Relaxed surfaces of Hf2IrAl3 (P63/mmc)

Miller indices refer to the conventional cell with roughly a = 5.2 Å, c = 8.3 Å. A slab's termination, or an adsorbate's site, needn't be the most stable one. Unless it was free, the lattice is the bulk crystal's, which may come from another functional.

A (10-10) slab (18 Al, 12 Hf and 6 Ir atoms), relaxed in PBEsol:
36
Lattice="5.2133 0 0 0 8.357 0 0 0 27.0663" pbc="T T F"
Al 2.607 6.268 7.382
Hf 0 4.744 7.7
Hf 0 7.792 7.7
Al 1.262 2.089 8.216
Al 3.951 2.089 8.216
Ir 2.607 0.027 8.958
Ir 2.607 4.151 8.958
Al 1.311 6.268 9.765
Al 3.902 6.268 9.765
Al 2.607 2.089 10.516
Hf 0 0.539 10.56
Hf 0 3.639 10.56
Hf 2.607 4.724 12.017
Al 0 6.268 12.019
Hf 2.607 7.812 12.017
Al 1.319 2.089 12.77
Al 3.895 2.089 12.77
Ir 0 0 13.533
Ir 0 4.179 13.533
Al 1.319 6.268 14.296
Al 3.895 6.268 14.296
Hf 2.607 0.545 15.049
Al 0 2.089 15.048
Hf 2.607 3.633 15.049
Hf 0 4.718 16.506
Hf 0 7.818 16.506
Al 2.607 6.268 16.551
Al 1.311 2.089 17.302
Al 3.902 2.089 17.302
Ir 2.607 4.206 18.108
Ir 2.607 8.33 18.108
Al 1.262 6.268 18.851
Al 3.951 6.268 18.851
Hf 0 0.565 19.367
Hf 0 3.613 19.367
Al 2.607 2.089 19.685

A (20-21) slab (30 Al, 20 Hf and 10 Ir atoms), relaxed in PBEsol with the first 20 atoms held:
60
Lattice="5.2133 0 0 2.6067 17.3131 0 0 0 25.3927" pbc="T T F"
Ir 5.213 16.136 10.769
Al 2.607 5.269 10.938
Hf 2.607 11.188 10.992
Al 3.898 13.921 10.957
Al 6.528 13.921 10.957
Hf 5.213 6.762 11.355
Ir 2.607 2.857 11.859
Hf 2.607 16.264 12.363
Hf 5.213 11.838 12.726
Al 2.607 0.444 12.78
Al 3.922 9.105 12.76
Al 6.505 9.105 12.76
Ir 2.607 6.89 12.948
Al 1.292 4.676 13.136
Al 3.922 4.676 13.136
Al 2.607 13.337 13.117
Hf 5.213 1.943 13.171
Hf 5.213 14.83 13.534
Ir 2.607 10.924 14.038
Hf 5.213 7.019 14.542
Al 5.213 1.307 8.102
Ir 5.213 3.777 8.106
Hf 5.213 17.276 8.273
Al 3.892 10.23 8.392
Al 6.534 10.23 8.392
Hf 2.607 12.927 8.534
Al 1.302 5.896 8.586
Al 3.911 5.896 8.586
Al 5.213 14.482 8.563
Hf 2.607 3.119 8.818
Ir 5.213 8.013 8.997
Hf 2.607 16.001 9.237
Ir 5.213 12.134 9.601
Hf 2.607 8.145 10.077
Al 1.284 1.047 10.562
Al 3.929 1.047 10.562
Hf 5.213 3.768 10.585
Al 5.213 9.84 10.654
Hf 2.607 2.575 14.832
Al 2.607 8.523 14.984
Al 3.906 17.169 14.988
Al 6.521 17.169 14.988
Ir 2.607 14.974 15.117
Al 5.213 3.945 15.247
Al 3.933 12.731 15.317
Al 6.493 12.731 15.317
Hf 5.213 10.016 15.398
Hf 2.607 5.643 15.802
Ir 5.213 1.651 16.314
Hf 5.213 15.086 16.667
Ir 5.213 5.806 16.895
Hf 2.607 10.707 16.967
Al 1.301 7.977 17.218
Al 3.913 7.977 17.218
Hf 2.607 0.874 17.362
Al 2.607 16.566 17.371
Al 1.323 3.571 17.5
Al 3.891 3.571 17.5
Al 5.213 12.19 17.601
Hf 2.607 13.718 17.634

A (21-30) slab (36 Al, 24 Hf and 12 Ir atoms), relaxed in PBEsol:
72
Lattice="8.357 0 0 0 13.7931 0 0 0 26.4016" pbc="T T F"
Al 6.268 10.65 7.658
Al 2.089 8.796 7.952
Al 2.089 11.378 8.612
Hf 4.739 12.843 8.611
Hf 7.797 12.843 8.611
Al 6.268 1.504 9.061
Ir 4.181 9.926 9.065
Ir 8.355 9.926 9.065
Al 6.268 8.433 9.161
Al 2.089 13.758 9.46
Hf 0.538 7.111 9.598
Hf 3.641 7.111 9.598
Hf 4.727 3.776 10.155
Hf 7.808 3.776 10.155
Al 6.268 10.877 10.211
Al 2.089 2.47 10.347
Al 2.089 9.447 10.466
Ir 0.032 0.976 10.587
Ir 4.147 0.976 10.587
Al 6.268 6.291 10.649
Al 2.089 4.967 10.916
Al 6.268 13.317 11.007
Hf 0.53 11.818 11.305
Hf 3.648 11.818 11.305
Al 6.268 1.946 11.773
Hf 4.703 8.891 11.82
Hf 7.832 8.891 11.82
Al 2.089 0.491 12.083
Al 2.089 7.419 12.055
Ir 4.18 5.901 12.215
Ir 8.356 5.901 12.215
Al 6.268 4.41 12.558
Al 6.268 11.384 12.764
Hf 0.54 2.95 12.901
Hf 3.638 2.95 12.901
Al 2.089 9.855 13.038
Al 6.268 6.894 13.363
Hf 4.719 0.006 13.5
Hf 7.817 0.006 13.5
Al 2.089 5.365 13.638
Al 2.089 12.339 13.844
Ir 0.001 10.848 14.187
Ir 4.177 10.848 14.187
Al 6.268 2.465 14.319
Al 6.268 9.329 14.347
Al 2.089 1.009 14.629
Hf 0.525 7.858 14.582
Hf 3.654 7.858 14.582
Hf 4.709 4.931 15.097
Hf 7.827 4.931 15.097
Al 2.089 3.432 15.395
Al 6.268 11.781 15.486
Ir 4.21 1.98 15.815
Ir 8.325 1.98 15.815
Al 2.089 10.458 15.752
Al 6.268 7.302 15.936
Al 6.268 0.486 16.055
Al 2.089 5.871 16.19
Hf 0.549 12.973 16.246
Hf 3.63 12.973 16.246
Hf 4.716 9.638 16.804
Hf 7.819 9.638 16.804
Al 6.268 2.99 16.942
Al 2.089 8.316 17.241
Al 2.089 1.452 17.341
Ir 0.002 6.823 17.337
Ir 4.176 6.823 17.337
Hf 0.561 3.906 17.79
Hf 3.618 3.906 17.79
Al 6.268 5.371 17.79
Al 6.268 7.953 18.45
Al 2.089 6.099 18.744

A (11-20) slab (24 Al, 16 Hf and 8 Ir atoms), relaxed in PBEsol:
48
Lattice="8.357 0 0 0 9.0297 0 0 0 25.4497" pbc="T T F"
Al 6.268 0.925 7.619
Al 2.089 8.105 7.619
Al 2.089 1.491 8.766
Al 6.268 7.539 8.766
Ir 0 0 8.88
Ir 4.179 0 8.88
Hf 4.714 2.877 8.953
Hf 7.822 2.877 8.953
Hf 0.535 6.152 8.953
Hf 3.643 6.152 8.953
Al 2.089 3.819 9.897
Al 6.268 5.211 9.897
Al 6.268 0.729 10.208
Al 2.089 8.301 10.208
Ir 0 4.515 11.346
Ir 4.179 4.515 11.346
Hf 0.531 1.5 11.449
Hf 3.648 1.5 11.449
Al 6.268 2.995 11.424
Al 2.089 6.035 11.424
Hf 4.709 7.53 11.449
Hf 7.827 7.53 11.449
Al 2.089 3.741 12.649
Al 6.268 5.288 12.649
Al 6.268 0.774 12.801
Al 2.089 8.256 12.801
Al 2.089 1.52 14.026
Hf 4.709 3.015 14
Hf 7.827 3.015 14
Hf 0.531 6.014 14
Hf 3.648 6.014 14
Al 6.268 7.51 14.026
Ir 0 0 14.103
Ir 4.179 0 14.103
Al 2.089 3.786 15.242
Al 6.268 5.243 15.242
Al 6.268 0.696 15.552
Al 2.089 8.334 15.552
Hf 0.535 1.637 16.497
Hf 3.643 1.637 16.497
Hf 4.714 7.392 16.497
Hf 7.822 7.392 16.497
Ir 0 4.515 16.57
Ir 4.179 4.515 16.57
Al 6.268 3.024 16.684
Al 2.089 6.005 16.684
Al 2.089 3.59 17.831
Al 6.268 5.44 17.831

A (20-21) slab (60 Al, 40 Hf and 20 Ir atoms), relaxed in PBEsol:
120
Lattice="5.2133 0 0 0 34.6262 0 0 0 25.8966" pbc="T T F"
Ir 0 3.766 8.04
Al 0 1.276 8.055
Hf 2.607 34.524 8.234
Hf 0 17.408 8.272
Al 2.607 18.933 8.316
Al 1.324 10.276 8.363
Al 3.889 10.276 8.363
Al 1.295 5.918 8.494
Al 3.918 5.918 8.494
Hf 2.607 12.966 8.509
Al 0 14.57 8.515
Al 1.283 27.483 8.474
Al 3.931 27.483 8.474
Hf 0 30.149 8.585
Al 2.607 31.733 8.556
Hf 2.607 3.087 8.749
Al 1.304 23.121 8.73
Al 3.909 23.121 8.73
Ir 0 8.052 8.939
Hf 0 20.404 8.952
Ir 2.607 25.277 9.067
Hf 2.607 16.041 9.234
Hf 0 33.265 9.22
Ir 0 12.175 9.549
Ir 2.607 29.397 9.646
Hf 2.607 8.178 10.016
Hf 0 25.438 10.185
Al 1.283 1.009 10.503
Al 3.93 1.009 10.503
Hf 0 3.779 10.513
Hf 2.607 21.085 10.534
Al 0 9.88 10.618
Al 1.327 18.379 10.598
Al 3.886 18.379 10.598
Al 2.607 27.125 10.743
Al 2.607 5.305 10.799
Ir 0 16.141 10.775
Ir 2.607 33.401 10.763
Al 1.3 13.947 10.897
Al 3.914 13.947 10.897
Hf 2.607 11.236 11.03
Al 0 22.57 10.962
Al 1.307 31.201 10.954
Al 3.906 31.201 10.954
Hf 0 28.491 11.139
Hf 0 6.82 11.286
Hf 2.607 24.074 11.402
Ir 2.607 2.872 11.708
Ir 0 20.158 11.907
Hf 2.607 16.27 12.382
Hf 0 33.571 12.361
Al 2.607 0.457 12.725
Al 1.294 9.133 12.736
Al 3.92 9.133 12.736
Hf 0 11.853 12.71
Ir 2.607 6.921 12.839
Al 0 17.733 12.795
Hf 2.607 29.158 12.802
Al 1.294 26.403 12.852
Al 3.919 26.403 12.852
Al 1.313 4.691 13.045
Al 3.901 4.691 13.045
Hf 0 1.936 13.095
Al 2.607 13.361 13.101
Ir 0 24.173 13.057
Hf 2.607 19.241 13.187
Al 1.313 21.961 13.161
Al 3.9 21.961 13.161
Al 0 30.637 13.171
Hf 0 14.824 13.515
Hf 2.607 32.149 13.536
Ir 2.607 10.937 13.989
Ir 0 28.222 14.189
Hf 0 7.021 14.494
Hf 2.607 24.274 14.61
Hf 2.607 2.603 14.757
Al 2.607 8.525 14.935
Hf 0 19.858 14.866
Al 1.299 34.52 14.943
Al 3.914 34.52 14.943
Al 1.307 17.147 15
Al 3.906 17.147 15
Ir 2.607 14.954 15.122
Al 0 25.789 15.097
Ir 0 32.319 15.133
Al 0 3.969 15.154
Al 1.28 12.715 15.299
Al 3.934 12.715 15.299
Al 2.607 21.214 15.278
Hf 0 10.009 15.363
Hf 2.607 27.315 15.384
Al 1.323 30.085 15.393
Al 3.89 30.085 15.393
Hf 2.607 5.657 15.712
Hf 0 22.916 15.881
Ir 0 1.697 16.251
Ir 2.607 18.919 16.347
Hf 0 15.053 16.663
Hf 2.607 32.455 16.676
Ir 0 5.817 16.83
Hf 2.607 10.69 16.945
Ir 2.607 23.042 16.958
Hf 0 28.007 17.147
Al 1.302 7.973 17.167
Al 3.911 7.973 17.167
Hf 2.607 0.945 17.312
Al 0 33.987 17.341
Al 1.324 3.611 17.423
Al 3.889 3.611 17.423
Al 2.607 16.525 17.382
Hf 0 18.128 17.388
Al 1.311 25.176 17.402
Al 3.902 25.176 17.402
Al 1.283 20.818 17.534
Al 3.931 20.818 17.534
Al 0 12.161 17.58
Hf 2.607 13.687 17.625
Hf 0 31.196 17.663
Al 2.607 29.818 17.842
Ir 2.607 27.328 17.856
